Relaxed structures from a DFT study of these cases:
- an O vacancy near the interface of amorphous HfO2 on amorphous In2O3
- an O vacancy with added 2 H near the interface of amorphous HfO2 on amorphous In2O3

They can include metastable forms and reference structures, such as a clean host or a free molecule. Learned potentials proposed many of the starting structures, and made any amorphous part.

A periodic cell (H2Hf40In52O157, charge +4), relaxed in r2SCAN:
251
Lattice="11 0 0 0 11 0 0 0 26.2338" pbc="T T T"
O 10.885 9.536 0.005
Hf 7.696 8.197 0.243
O 5.812 9.526 0.241
Hf 5.519 5.571 0.325
O 9.499 7.225 0.306
O 1.049 0.887 0.523
O 10.94 4.624 0.47
O 3.827 6.54 0.491
In 9.801 0.265 0.629
O 7.708 0.913 0.727
In 1.743 5.772 0.739
O 2.692 3.758 0.968
O 2.792 9.766 1.082
In 5.693 0.411 1.37
In 0.753 2.923 1.351
In 4.274 8.356 1.437
O 3.753 1.356 1.559
O 6.448 7.259 1.643
O 8.649 9.421 1.667
O 9.893 2.032 1.849
In 10.699 8.418 1.93
In 7.918 2.913 2.03
O 5.516 4.687 2.086
O 1.524 7.416 2.138
In 2.115 0.22 2.429
O 6.073 2.096 2.604
In 4.146 3.141 2.681
O 1.028 4.915 2.9
O 8.174 4.738 3.126
O 0.177 10.281 3.075
O 5.587 10.214 3.181
O 1.37 2.042 3.256
In 7.442 9.223 3.311
O 4.227 7.535 3.414
In 6.391 6.009 3.455
In 10.108 5.392 3.564
O 9.948 7.497 3.709
In 10.288 1.472 3.867
In 2.318 6.54 3.863
O 8.247 1.996 4.042
O 3.478 4.572 4.188
O 2.688 10.595 4.429
In 6.323 0.998 4.497
O 7.081 7.639 4.503
O 4.326 2.049 4.603
In 1.543 3.691 4.644
O 10.404 3.492 4.691
In 4.216 9.092 4.844
O 7.838 10.449 4.932
In 0.803 9.694 5.059
In 8.258 3.661 5.384
O 6.352 5.063 5.399
O 2.2 8.129 5.38
O 1.278 5.652 5.63
In 8.893 7.563 5.599
O 10.685 0.528 5.662
O 9.212 5.543 5.701
In 4.759 3.748 5.8
In 3.179 0.945 6.028
O 6.676 2.448 6.139
O 5.109 10.729 6.109
O 1.806 2.661 6.447
O 10.319 8.919 6.441
O 4.577 7.914 6.618
In 8.953 10.625 6.613
In 10.745 4.982 7.022
In 5.967 6.336 7.103
In 2.589 6.788 7.09
O 7.532 7.882 7.182
O 4.139 5.196 7.297
O 4.193 2.329 7.44
O 9.654 3.127 7.414
O 1.881 10.934 7.404
In 0.306 1.603 7.494
In 5.997 1.322 7.718
In 5.752 9.309 7.779
O 7.404 10.743 8.102
O 1.528 5.1 8.209
O 10.097 0.081 8.334
O 10.116 6.543 8.343
In 2.908 3.624 8.455
In 0.206 9.152 8.454
O 7.232 5.138 8.562
O 1.73 7.744 8.822
O 4.741 10.898 8.9
In 8.222 7.098 9.023
O 5.816 7.64 9.078
O 1.508 2.173 9.34
In 8.659 3.424 9.287
In 2.683 0.35 9.352
O 6.609 2.352 9.46
O 9.457 8.81 9.744
In 0.612 6.037 9.826
O 10.381 4.322 10.021
In 8.712 10.768 9.992
In 5.933 4.422 10.062
O 1.128 10.209 10.102
O 3.956 3.988 10.239
O 9.317 1.72 10.608
In 5.645 0.79 10.663
O 6.699 9.95 10.946
In 0.387 2.872 11.097
O 7.744 7.112 11.112
In 5.763 7.96 11.102
O 3.66 0.718 11.225
O 7.691 4.119 11.216
In 1.733 8.806 11.382
O 0.328 7.282 11.541
O 1.587 4.931 11.577
O 3.544 7.827 11.644
O 5.541 5.856 11.685
In 9.421 8.079 11.831
In 3.586 5.182 12.032
O 9.009 10.068 12.285
O 6.62 1.288 12.426
In 8.352 2.516 12.378
H 3.845 8.164 12.505
In 7.55 5.585 12.72
O 1.198 1.813 12.776
In 3.263 1.884 12.833
O 10.23 3.614 12.849
In 0.123 5.541 13.113
In 6.993 10.352 13.101
O 4.396 3.534 13.178
O 1.224 9.677 13.185
O 9.294 6.56 13.288
O 5.549 8.714 13.256
In 10.394 10.602 13.749
O 9.342 1.431 13.939
O 7.26 3.625 14.104
O 3.978 5.983 14.153
O 1.396 4.208 14.375
O 3.78 0.718 14.476
Hf 0.239 2.581 14.538
O 6.553 6.183 14.565
Hf 5.367 4.243 14.822
O 0.789 6.689 14.817
In 2.296 10.317 14.836
Hf 5.069 7.656 14.9
O 9.378 9.163 14.968
O 7.058 0.165 15.07
O 0.611 0.524 15.241
Hf 8.026 2.101 15.496
Hf 2.4 5.594 15.523
O 9.668 3.378 15.581
O 4.306 9.632 15.804
O 3.594 3.897 15.933
Hf 10.602 7.89 15.995
O 1.45 8.858 15.993
Hf 5.034 0.696 16.117
O 5.926 2.533 16.053
O 9.412 6.006 16.124
O 6.545 8.3 16.099
O 3.537 7.249 16.366
Hf 7.509 6.612 16.511
O 9.177 0.802 16.577
O 0.925 2.492 16.609
H 4.668 9.306 16.646
Hf 8.254 10.011 16.629
O 5.861 5.252 16.701
Hf 9.487 4.371 17.285
O 8.759 8.048 17.341
O 10.359 9.772 17.294
O 3.625 1.093 17.431
O 7.99 3.028 17.443
O 1.738 5.117 17.356
O 6.269 10.663 17.405
Hf 0.219 0.669 17.465
Hf 2.585 3.174 17.604
Hf 2.423 8.355 17.704
O 0.52 7.426 17.959
Hf 6.311 3.922 18.071
O 1.672 10.244 18.21
O 7.823 5.479 18.267
O 4.47 3.291 18.553
O 10.677 4.366 18.813
O 8.322 10.153 18.849
O 1.593 1.713 18.944
O 10.133 1.499 19.021
Hf 10.071 8.661 19.056
O 3.837 9.222 19.074
O 2.905 6.8 19.236
Hf 6.326 9.822 19.214
O 6.09 7.851 19.251
Hf 3.03 0.269 19.429
Hf 1.132 5.806 19.354
O 2.225 4.021 19.591
O 5.068 0.208 19.883
O 9.053 7.237 19.96
O 6.143 4.512 20.068
Hf 0.29 2.894 20.154
Hf 7.196 6.424 20.252
Hf 8.922 0.603 20.434
O 10.46 10.057 20.422
Hf 4.136 3.645 20.535
O 0.474 7.609 20.507
Hf 4.059 7.728 20.525
O 7.248 1.87 20.613
O 3.548 1.798 20.932
O 0.326 4.971 21.137
O 7.113 10.278 21.098
O 2.018 10.712 21.171
O 9.634 2.472 21.311
O 8.513 5.145 21.296
O 5.482 6.735 21.439
Hf 5.711 0.878 21.696
Hf 0.869 9.17 21.819
Hf 7.502 3.543 21.856
O 3.264 4.83 21.88
Hf 9.91 6.578 21.891
O 1.116 2.517 21.988
O 7.81 7.59 22.037
O 2.795 8.094 21.985
O 5.416 2.905 22.176
O 9.226 0.203 22.398
O 10.008 8.573 22.676
O 4.274 10.926 22.708
Hf 2.517 1.105 22.803
Hf 8.043 9.591 22.911
Hf 1.357 4.481 22.987
O 6.472 4.877 23.131
O 0.716 6.526 23.096
Hf 10.247 1.81 23.289
Hf 6.473 6.872 23.425
O 6.785 0.384 23.539
O 8.247 2.844 23.527
Hf 4.448 4.47 23.592
O 6.143 8.899 23.612
O 0.805 0.552 23.703
O 3.019 2.882 23.758
O 9.281 6.304 23.926
O 4.559 6.51 23.938
O 1.173 9.03 23.865
O 10.803 3.694 23.988
Hf 2.601 7.325 24.048
O 2.538 5.254 24.429
Hf 5.01 10.332 24.566
Hf 10.456 7.92 24.745
O 3.132 0.511 24.829
O 8.554 9.055 24.818
O 3.503 8.966 24.912
O 9.379 1.169 25.02
Hf 7.44 1.824 25.124
In 9.422 4.744 25.322
O 6.887 6.606 25.422
O 4.996 3.963 25.476
O 5.473 1.195 25.565
O 1.226 7.287 25.607
Hf 1.784 10.178 25.555
In 3.562 2.329 25.852
O 7.846 3.634 26.186

A periodic cell (H2Hf40In52O157, charge +4), relaxed in r2SCAN:
251
Lattice="11 0 0 0 11 0 0 0 26.2338" pbc="T T T"
O 10.902 9.516 0.008
Hf 5.437 5.575 0.249
Hf 7.712 8.174 0.248
O 9.522 7.224 0.347
O 5.833 9.522 0.253
O 1.067 0.878 0.516
O 10.914 4.609 0.467
In 9.816 0.235 0.649
O 3.764 6.544 0.553
O 7.722 0.883 0.744
In 1.714 5.758 0.791
O 2.686 3.736 0.973
O 2.801 9.768 1.094
In 0.748 2.896 1.296
In 5.707 0.405 1.368
In 4.281 8.362 1.446
O 3.777 1.351 1.569
O 6.395 7.321 1.658
O 8.646 9.405 1.689
O 9.892 2.026 1.85
In 10.698 8.421 1.913
In 7.917 2.905 1.995
O 5.528 4.701 2.03
O 1.524 7.451 2.161
In 2.121 0.234 2.418
O 6.084 2.099 2.617
In 4.17 3.16 2.655
O 1.019 4.956 2.89
O 0.162 10.318 3.042
O 8.171 4.738 3.118
O 1.365 2.067 3.236
O 5.563 10.252 3.228
In 7.404 9.244 3.31
In 6.369 6.034 3.411
In 10.097 5.434 3.54
O 4.223 7.572 3.458
O 10.024 7.546 3.758
In 10.301 1.532 3.871
In 2.324 6.585 3.869
O 8.252 2.022 4.066
O 3.499 4.595 4.16
In 6.318 1.035 4.531
O 7.112 7.632 4.483
O 2.658 10.643 4.458
O 4.338 2.075 4.629
In 1.566 3.72 4.594
O 10.419 3.549 4.731
In 4.198 9.149 4.862
In 0.758 9.7 4.988
O 7.799 10.461 4.959
In 8.21 3.731 5.322
O 6.336 5.099 5.381
O 2.186 8.188 5.413
O 1.323 5.69 5.608
In 8.912 7.626 5.603
O 10.712 0.583 5.662
O 9.18 5.593 5.66
In 4.744 3.787 5.802
In 3.174 0.984 6.064
O 6.685 2.491 6.19
O 5.071 10.774 6.181
O 1.846 2.722 6.413
O 10.325 9.013 6.457
In 8.953 10.72 6.599
O 4.567 7.982 6.664
In 10.754 5.027 6.92
In 5.994 6.413 7.064
In 2.598 6.867 7.091
O 7.526 7.962 7.152
O 4.16 5.273 7.279
O 1.897 0.037 7.531
In 0.332 1.725 7.474
O 4.184 2.389 7.503
O 9.716 3.223 7.49
In 6.012 1.46 7.849
In 5.745 9.424 7.793
O 7.412 10.851 8.126
O 1.536 5.205 8.176
O 10.093 0.238 8.317
O 10.067 6.54 8.262
In 0.314 9.42 8.399
In 2.962 3.773 8.485
O 7.255 5.254 8.616
O 1.71 7.883 8.879
In 8.238 7.232 9.012
O 4.79 0.014 9.077
O 5.912 7.787 9.104
O 1.513 2.35 9.327
In 8.672 3.577 9.315
In 2.737 0.578 9.473
O 6.652 2.491 9.584
In 0.552 6.131 9.733
O 9.512 8.906 9.655
In 8.738 10.91 9.949
O 4.013 4.215 10.231
O 10.294 4.52 10.198
In 5.994 4.593 10.164
O 1.148 10.406 10.156
O 9.35 1.892 10.636
In 5.669 0.931 10.869
In 0.374 2.97 11.053
In 5.788 8.134 11.111
In 1.799 8.795 11.148
O 6.771 10.062 11.114
O 7.803 7.279 11.194
O 3.668 1.143 11.336
O 7.694 4.335 11.403
O 1.618 4.934 11.499
O 0.349 7.313 11.496
O 3.601 7.894 11.495
O 5.566 6.073 11.729
In 9.512 8.246 11.764
O 9.267 10.291 12.026
In 3.613 5.289 12.054
O 6.786 1.348 12.538
In 8.386 2.697 12.46
H 3.585 7.714 12.456
O 1.043 1.719 12.673
In 7.498 5.858 12.84
O 10.28 3.708 12.934
In 0.155 5.576 12.919
O 1.32 9.627 13.018
In 3.129 2.178 13.074
H 4.814 9.777 13.102
In 10.782 0.031 13.175
O 4.517 3.726 13.23
In 7.453 10.468 13.214
O 5.407 9.033 13.291
O 9.406 6.83 13.414
O 3.504 6.477 13.896
O 9.357 1.49 13.956
O 1.756 3.87 14.172
O 7.392 3.592 14.298
O 3.77 0.777 14.473
Hf 0.235 2.636 14.582
O 6.252 6.112 14.586
O 8.989 9.274 14.595
In 2.259 10.288 14.768
O 0.607 6.204 14.858
Hf 5.512 4.087 14.966
Hf 4.761 7.789 14.983
O 7.035 0.229 15.132
O 0.605 0.54 15.098
Hf 10.37 7.838 15.301
Hf 2.405 5.441 15.479
Hf 8.092 2.076 15.617
O 1.252 8.625 15.611
O 9.777 3.48 15.706
O 6.502 8.357 15.776
O 3.946 9.532 15.826
O 3.675 3.856 15.929
Hf 5.007 0.498 16.158
O 5.991 2.407 16.2
O 9.152 6.339 16.246
O 3.527 7.016 16.422
Hf 8.155 9.923 16.507
O 9.257 0.673 16.574
O 1.032 2.436 16.566
Hf 7.226 6.71 16.673
O 5.886 5.125 16.803
O 10.012 9.029 16.927
Hf 9.447 4.565 17.344
O 1.807 5.008 17.349
Hf 0.218 0.779 17.382
Hf 2.289 8.402 17.384
O 6.279 10.547 17.428
O 3.707 1.021 17.522
O 8.122 3.041 17.513
Hf 2.663 3.091 17.664
O 1.528 10.295 17.787
O 7.819 8.226 17.856
O 0.715 7.378 18.093
Hf 6.388 3.811 18.183
O 7.772 5.457 18.375
O 4.513 3.263 18.566
O 10.701 4.361 18.783
O 8.547 10.277 18.777
O 1.596 1.604 18.91
O 10.169 1.494 19.012
Hf 10.034 8.531 18.959
O 3.224 8.974 19.127
Hf 6.619 9.582 19.149
Hf 2.99 0.064 19.38
Hf 1.271 5.76 19.392
O 5.856 7.75 19.396
O 2.214 3.832 19.613
O 3.179 6.254 19.57
O 5.012 10.637 19.901
O 9.062 7.167 19.969
Hf 0.314 2.85 20.146
O 6.144 4.429 20.153
Hf 7.157 6.361 20.34
O 10.552 9.897 20.301
Hf 8.995 0.539 20.405
O 7.241 1.763 20.53
Hf 4.148 3.563 20.551
O 0.498 7.43 20.584
Hf 4.049 7.631 20.559
O 3.708 1.606 20.783
O 7.253 10.181 21.036
O 0.358 4.865 21.155
O 1.997 10.655 21.181
O 9.643 2.412 21.319
O 8.494 5.062 21.313
Hf 5.692 0.7 21.555
O 5.484 6.651 21.593
Hf 7.5 3.422 21.849
Hf 0.898 9.044 21.795
O 3.266 4.67 21.944
Hf 9.94 6.477 21.883
O 1.156 2.406 21.972
O 7.829 7.521 22.036
O 2.789 7.984 22.086
O 5.427 2.764 22.159
O 9.34 0.083 22.363
O 10.036 8.478 22.66
O 4.295 10.847 22.705
Hf 2.545 1.013 22.802
Hf 8.079 9.52 22.9
Hf 1.378 4.397 23.01
O 6.503 4.75 23.173
O 0.667 6.401 23.184
Hf 10.279 1.71 23.285
O 6.813 0.285 23.468
O 8.286 2.746 23.516
Hf 6.56 6.762 23.477
Hf 4.48 4.371 23.609
O 6.193 8.794 23.656
O 0.865 0.498 23.771
O 3.03 2.789 23.782
O 9.213 6.246 23.932
O 1.174 8.953 23.873
O 10.832 3.579 24.012
O 4.658 6.379 24.147
Hf 2.64 7.254 24.098
O 2.568 5.185 24.436
Hf 5.05 10.268 24.549
Hf 10.471 7.845 24.741
O 3.178 0.433 24.835
O 8.589 8.992 24.814
O 3.53 8.902 24.938
O 9.387 1.046 25.001
Hf 7.462 1.732 25.095
In 9.423 4.65 25.272
O 5.506 1.131 25.538
O 4.986 3.879 25.514
O 6.949 6.528 25.498
Hf 1.794 10.128 25.531
O 1.239 7.25 25.633
In 3.552 2.265 25.853
O 7.883 3.529 26.148

A periodic cell (H2Hf40In52O157, charge +4), relaxed in r2SCAN:
251
Lattice="11 0 0 0 11 0 0 0 26.2338" pbc="T T T"
O 10.887 9.489 -0.001
Hf 7.703 8.142 0.249
O 5.812 9.478 0.247
Hf 5.479 5.526 0.295
O 9.511 7.182 0.323
O 1.061 0.845 0.519
O 10.93 4.58 0.468
O 3.797 6.491 0.539
In 9.81 0.212 0.644
O 7.717 0.855 0.737
In 1.73 5.729 0.758
O 2.697 3.704 0.962
O 2.796 9.738 1.074
In 0.758 2.871 1.317
In 5.71 0.361 1.377
In 4.266 8.319 1.436
O 3.78 1.315 1.565
O 6.426 7.234 1.644
O 8.652 9.369 1.68
O 9.898 1.99 1.854
In 10.711 8.384 1.912
In 7.926 2.874 2.02
O 5.551 4.643 2.062
O 1.543 7.407 2.142
In 2.129 0.192 2.42
O 6.095 2.05 2.622
In 4.177 3.107 2.671
O 1.045 4.911 2.888
O 8.204 4.707 3.117
O 0.181 10.269 3.054
O 1.384 2.025 3.239
O 5.604 10.206 3.231
In 7.454 9.21 3.333
In 6.421 5.984 3.429
O 4.244 7.534 3.438
In 10.128 5.392 3.562
O 10.033 7.506 3.752
In 10.315 1.475 3.874
In 2.346 6.532 3.855
O 8.267 1.982 4.07
O 3.512 4.545 4.167
In 6.347 0.984 4.539
O 7.144 7.594 4.494
O 2.688 10.595 4.456
O 4.361 2.027 4.634
In 1.575 3.678 4.614
O 10.434 3.493 4.708
In 4.236 9.095 4.866
In 0.796 9.653 5.006
O 7.854 10.426 4.97
In 8.265 3.667 5.366
O 6.378 5.044 5.387
O 2.233 8.13 5.389
O 1.322 5.646 5.608
In 8.946 7.58 5.626
O 10.742 0.539 5.671
O 9.222 5.547 5.68
In 4.779 3.737 5.801
In 3.204 0.931 6.066
O 6.707 2.443 6.193
O 5.108 10.721 6.173
O 1.868 2.658 6.417
O 10.37 8.959 6.469
In 9.008 10.659 6.621
O 4.618 7.924 6.67
In 10.775 5.007 6.979
In 6.03 6.343 7.082
In 2.634 6.808 7.073
O 7.555 7.908 7.175
O 4.184 5.217 7.26
O 9.71 3.165 7.445
In 0.361 1.672 7.488
O 4.21 2.331 7.508
O 1.921 10.965 7.528
In 6.036 1.389 7.831
In 5.796 9.345 7.81
O 7.458 10.801 8.116
O 1.566 5.142 8.183
O 10.158 0.169 8.35
O 10.113 6.566 8.279
In 3.002 3.723 8.494
In 0.36 9.331 8.458
O 7.269 5.196 8.606
O 1.788 7.814 8.815
O 4.831 10.929 9.037
In 8.255 7.177 9.051
O 5.976 7.73 9.164
O 1.57 2.277 9.349
In 8.687 3.525 9.284
In 2.764 0.467 9.442
O 6.673 2.416 9.581
In 0.632 6.143 9.741
O 9.548 8.876 9.681
O 10.366 4.484 10.032
In 8.753 10.847 9.959
O 4.03 4.269 10.221
In 6.03 4.526 10.197
O 1.254 10.247 10.239
O 9.406 1.821 10.627
In 5.739 0.812 10.823
In 0.411 3.042 11.022
O 6.882 10.013 11.075
O 7.895 7.222 11.232
In 5.816 8.029 11.193
O 3.728 0.946 11.29
O 7.809 4.309 11.301
In 2.054 8.717 11.306
O 1.663 4.935 11.527
O 0.456 7.314 11.512
O 3.726 7.697 11.735
O 5.718 5.951 11.819
In 9.608 8.209 11.752
In 3.658 5.484 12.008
O 9.333 10.23 12.146
In 8.388 2.664 12.371
O 6.794 1.312 12.526
O 1.108 1.85 12.664
In 3.205 2.166 12.847
O 10.24 3.767 12.861
In 7.639 5.785 12.886
In 10.941 0.12 12.988
In 0.234 5.597 12.998
O 4.464 3.716 13.089
O 1.442 9.679 13.083
H 5.043 9.639 13.211
In 7.494 10.443 13.243
O 5.741 8.977 13.348
O 9.497 6.895 13.492
O 9.344 1.568 13.921
O 7.282 3.823 14.186
O 1.46 4.127 14.281
O 3.942 5.975 14.256
O 3.674 1.105 14.526
Hf 0.141 2.667 14.599
O 6.527 6.452 14.638
Hf 5.314 4.315 14.833
O 0.783 6.637 14.757
O 8.663 9.148 14.808
In 2.305 10.508 14.801
O 0.527 0.553 15.027
Hf 4.753 7.81 14.977
O 7.038 0.377 15.114
H 1.621 8.119 15.156
Hf 10.232 7.907 15.39
O 4.118 9.735 15.393
Hf 7.996 2.271 15.502
O 9.696 3.633 15.643
Hf 2.344 5.465 15.555
O 1.248 8.822 15.722
O 3.57 3.845 15.941
Hf 4.989 0.642 16.067
O 5.915 2.576 16.085
O 9.239 6.43 16.315
O 3.194 7.269 16.296
O 9.222 0.931 16.547
O 5.791 8.141 16.526
O 0.92 2.391 16.573
Hf 7.16 6.784 16.648
Hf 8.18 10.212 16.562
O 5.726 5.251 16.725
O 10.138 9.468 16.941
Hf 9.387 4.62 17.347
Hf 0.147 0.69 17.397
O 8.014 3.142 17.44
O 1.647 4.994 17.355
O 6.254 10.668 17.368
O 3.642 1.023 17.462
Hf 2.572 3.08 17.639
Hf 2.213 8.307 17.711
O 7.96 8.367 17.72
O 1.551 10.253 17.918
Hf 6.249 3.896 18.045
O 0.457 7.379 18.056
O 7.672 5.532 18.29
O 4.434 3.239 18.55
O 10.59 4.336 18.817
O 8.441 10.41 18.778
O 1.574 1.634 18.908
Hf 9.88 8.6 18.887
O 10.163 1.453 19.033
Hf 6.534 9.658 19.087
O 2.912 6.622 19.22
O 3.383 9.093 19.184
Hf 2.999 0.139 19.378
Hf 1.107 5.748 19.395
O 5.887 7.804 19.416
O 2.185 3.913 19.601
O 5.053 10.834 19.836
O 8.998 7.184 19.931
O 6.09 4.434 20.069
Hf 0.285 2.835 20.152
Hf 7.119 6.357 20.314
O 10.447 9.878 20.294
Hf 8.953 0.559 20.443
Hf 4.13 3.545 20.543
Hf 4.01 7.613 20.521
O 7.234 1.774 20.594
O 0.46 7.414 20.599
O 3.632 1.63 20.832
O 7.206 10.169 21.026
O 0.299 4.854 21.16
O 1.938 10.664 21.16
O 9.631 2.41 21.329
O 8.465 5.06 21.273
O 5.425 6.615 21.529
Hf 5.69 0.717 21.581
Hf 0.838 9.054 21.768
Hf 7.478 3.439 21.859
O 3.249 4.729 21.882
Hf 9.889 6.485 21.88
O 1.133 2.415 21.971
O 7.789 7.496 22.035
O 2.764 7.991 22.019
O 5.401 2.785 22.147
O 9.31 0.08 22.391
O 9.993 8.473 22.653
O 4.27 10.834 22.688
Hf 2.52 1.007 22.79
Hf 8.043 9.51 22.89
Hf 1.347 4.393 23
O 6.466 4.768 23.151
O 0.658 6.406 23.161
Hf 10.258 1.713 23.299
O 6.789 0.287 23.475
O 8.256 2.753 23.522
Hf 6.485 6.777 23.457
Hf 4.442 4.384 23.594
O 6.15 8.805 23.618
O 3.017 2.796 23.747
O 0.841 0.505 23.775
O 1.145 8.957 23.842
O 9.226 6.226 23.926
O 10.812 3.587 24.01
O 4.584 6.408 24.05
Hf 2.599 7.254 24.053
O 2.54 5.178 24.423
Hf 5.021 10.262 24.545
Hf 10.453 7.835 24.73
O 3.161 0.436 24.823
O 8.555 8.97 24.804
O 3.498 8.898 24.903
O 9.374 1.063 25.014
Hf 7.445 1.737 25.11
In 9.419 4.659 25.302
O 5.494 1.115 25.549
O 4.986 3.881 25.484
O 6.907 6.526 25.456
Hf 1.777 10.119 25.523
O 1.232 7.243 25.615
In 3.56 2.254 25.846
O 7.864 3.535 26.169

A periodic cell (H2Hf40In52O157, charge +4), relaxed in r2SCAN:
251
Lattice="11 0 0 0 11 0 0 0 26.2338" pbc="T T T"
Hf 5.319 5.717 0.178
O 5.844 9.553 0.203
O 3.642 6.793 0.296
Hf 7.704 8.189 0.402
O 0.936 0.925 0.537
O 10.829 4.625 0.516
O 9.56 7.322 0.465
In 9.748 0.279 0.624
O 7.681 0.862 0.635
O 2.634 3.845 0.913
In 1.613 5.813 0.95
O 2.758 9.911 1.01
In 5.67 0.445 1.324
In 0.696 2.918 1.292
O 3.714 1.428 1.547
In 4.176 8.455 1.525
O 6.214 7.382 1.641
O 9.816 2.041 1.845
O 8.607 9.469 1.755
O 5.298 4.811 1.949
In 7.884 2.99 1.999
In 10.697 8.502 1.989
O 1.574 7.577 2.208
In 2.07 0.271 2.445
O 6.036 2.164 2.529
In 4.095 3.204 2.689
O 8.074 4.876 2.941
O 0.973 5.051 2.927
O 5.491 10.274 3.131
O 0.136 10.354 3.102
O 1.324 2.118 3.21
In 6.274 6.035 3.397
In 7.329 9.296 3.363
In 9.985 5.418 3.53
O 4.151 7.581 3.484
O 9.991 7.521 3.761
In 10.211 1.515 3.858
O 8.167 2.115 4.04
In 2.225 6.627 3.964
O 3.411 4.605 4.201
O 7.076 7.629 4.448
O 2.62 10.637 4.427
In 6.255 1.083 4.474
O 4.285 2.083 4.58
O 10.345 3.539 4.623
In 1.473 3.741 4.642
In 4.118 9.127 4.922
O 7.757 10.56 4.92
In 0.741 9.765 5.119
O 6.287 5.08 5.354
In 8.219 3.65 5.507
O 2.124 8.194 5.473
In 8.854 7.562 5.598
O 10.582 0.574 5.66
O 9.156 5.537 5.688
O 1.238 5.678 5.679
In 4.695 3.779 5.813
In 3.116 0.982 6.031
O 5.027 10.745 6.106
O 6.596 2.463 6.169
O 1.719 2.669 6.42
O 10.236 8.951 6.451
In 8.865 10.641 6.627
O 4.514 7.918 6.656
In 10.682 4.995 7.05
In 5.919 6.339 7.101
In 2.535 6.8 7.163
O 7.478 7.875 7.162
O 4.089 5.207 7.325
O 4.121 2.349 7.423
O 9.558 3.135 7.384
O 1.814 10.943 7.384
In 0.242 1.597 7.507
In 5.913 1.317 7.737
In 5.69 9.313 7.818
O 7.324 10.74 8.086
O 1.471 5.096 8.232
O 10.017 0.082 8.343
O 10.029 6.523 8.363
In 2.846 3.618 8.482
In 0.112 9.149 8.475
O 7.164 5.12 8.551
O 1.626 7.737 8.861
O 4.674 10.902 8.915
In 8.127 7.099 9.042
O 5.792 7.646 9.09
O 1.448 2.149 9.314
In 8.58 3.376 9.323
In 2.631 0.341 9.38
O 6.55 2.34 9.465
O 9.395 8.776 9.764
In 0.516 5.99 9.857
O 10.323 4.239 9.992
In 8.642 10.725 10.034
In 5.865 4.419 10.06
O 1.063 10.21 10.099
O 3.904 3.896 10.255
O 9.245 1.674 10.618
In 5.615 0.797 10.713
O 6.686 9.971 10.905
In 0.378 2.815 11.104
O 7.633 7.091 11.121
In 5.654 7.981 11.129
O 3.632 0.786 11.23
O 7.598 4.072 11.266
In 1.655 8.75 11.333
O 1.487 4.835 11.534
O 3.477 7.822 11.47
O 5.411 5.837 11.625
O 0.244 7.214 11.578
In 9.329 7.985 11.874
In 3.491 5.066 12.052
O 8.989 9.974 12.33
In 8.345 2.474 12.421
H 3.468 7.533 12.409
O 6.609 1.229 12.497
In 7.338 5.568 12.736
O 1.217 1.703 12.755
O 10.236 3.492 12.845
In 3.282 1.829 12.948
In 0.018 5.428 13.102
In 6.998 10.281 13.129
O 5.618 8.666 13.228
O 1.218 9.574 13.165
O 4.382 3.549 13.279
O 9.153 6.419 13.275
O 3.386 6.428 13.8
In 10.425 10.485 13.776
O 9.386 1.308 13.938
O 7.338 3.455 14.176
O 1.488 4.039 14.28
O 3.874 0.571 14.49
Hf 0.298 2.447 14.532
O 6.072 5.918 14.462
Hf 4.843 7.544 14.775
In 2.357 10.106 14.804
O 0.576 6.396 14.892
Hf 5.482 3.94 14.978
O 9.466 9.085 15.043
O 0.716 0.391 15.248
O 7.135 10.99 15.164
Hf 2.332 5.489 15.445
Hf 8.084 1.953 15.512
O 9.751 3.268 15.565
O 3.642 3.874 15.946
O 6.522 8.125 15.928
O 1.488 8.567 15.941
O 4.067 9.36 15.907
O 5.983 2.219 16.093
Hf 10.602 7.736 16.071
Hf 5.074 0.324 16.159
O 9.264 5.915 16.237
O 3.676 6.859 16.365
H 6.189 8.847 16.549
O 9.318 0.712 16.581
O 1.075 2.396 16.575
Hf 8.405 9.956 16.71
O 6.115 4.923 16.777
Hf 7.447 6.571 16.948
Hf 9.531 4.251 17.268
O 1.732 5.007 17.335
Hf 0.386 0.586 17.442
O 8.098 2.828 17.444
O 8.879 8.021 17.373
O 10.482 9.739 17.388
O 6.269 10.133 17.416
O 3.782 1.042 17.46
Hf 2.736 8.286 17.544
Hf 2.683 3.129 17.615
O 0.521 7.354 17.998
O 1.888 10.164 18.073
Hf 6.491 3.695 18.253
O 7.997 5.191 18.461
O 4.545 3.283 18.629
O 6.648 7.449 18.59
O 10.733 4.299 18.808
O 1.693 1.635 18.945
O 8.322 10.056 18.91
O 10.215 1.437 18.983
O 2.875 6.799 19.115
Hf 10.206 8.651 19.119
O 4.008 9.043 19.133
Hf 3.204 0.15 19.335
Hf 1.14 5.807 19.269
Hf 6.269 9.406 19.378
O 2.274 3.986 19.659
O 5.219 0.081 19.804
O 9.107 7.244 19.961
Hf 0.323 2.831 20.07
O 6.2 4.541 20.143
Hf 8.915 0.544 20.308
Hf 7.272 6.421 20.305
O 7.252 1.912 20.425
O 10.531 10.112 20.469
Hf 4.156 3.696 20.559
O 0.527 7.688 20.63
Hf 3.812 7.489 20.747
O 3.754 1.712 20.816
O 5.741 7.796 20.824
O 0.436 5.033 21.129
O 7.148 10.25 21.119
O 2.219 10.658 21.115
O 9.595 2.51 21.235
O 8.681 5.153 21.269
O 3.947 5.557 21.46
Hf 5.748 0.897 21.579
Hf 7.628 3.547 21.73
Hf 9.969 6.656 21.881
O 0.988 2.458 21.955
Hf 0.907 9.355 22.001
O 7.941 7.579 22.075
O 5.593 2.941 22.187
O 9.174 0.259 22.308
O 2.741 8.105 22.281
Hf 2.576 1.208 22.577
O 3.114 3.334 22.743
O 6.542 5.213 22.749
O 4.349 0.133 22.828
O 10.04 8.659 22.795
Hf 1.282 4.521 22.937
Hf 8.093 9.617 22.877
O 0.783 0.261 23.246
Hf 10.26 1.763 23.155
O 0.515 6.456 23.272
Hf 4.597 4.689 23.39
O 6.88 0.35 23.535
O 8.283 2.928 23.504
O 6.194 8.842 23.547
Hf 6.93 6.903 23.728
O 10.896 3.611 24.025
O 9.102 6.279 23.989
O 2.721 5.373 24.086
O 1.17 8.94 24.072
O 4.896 6.577 24.226
Hf 2.689 7.421 24.337
Hf 5.208 10.272 24.505
O 2.698 1.113 24.674
Hf 10.458 7.865 24.823
O 8.383 8.802 24.811
O 9.425 1.113 24.927
O 3.491 9.289 24.876
Hf 7.469 1.784 25.05
O 4.96 4.023 25.284
In 9.402 4.623 25.258
O 5.432 1.197 25.502
Hf 1.744 10.418 25.484
O 7.08 6.415 25.698
O 1.172 7.12 25.674
In 3.676 2.437 25.896
O 7.858 3.526 26.137
O 10.884 9.593 26.202
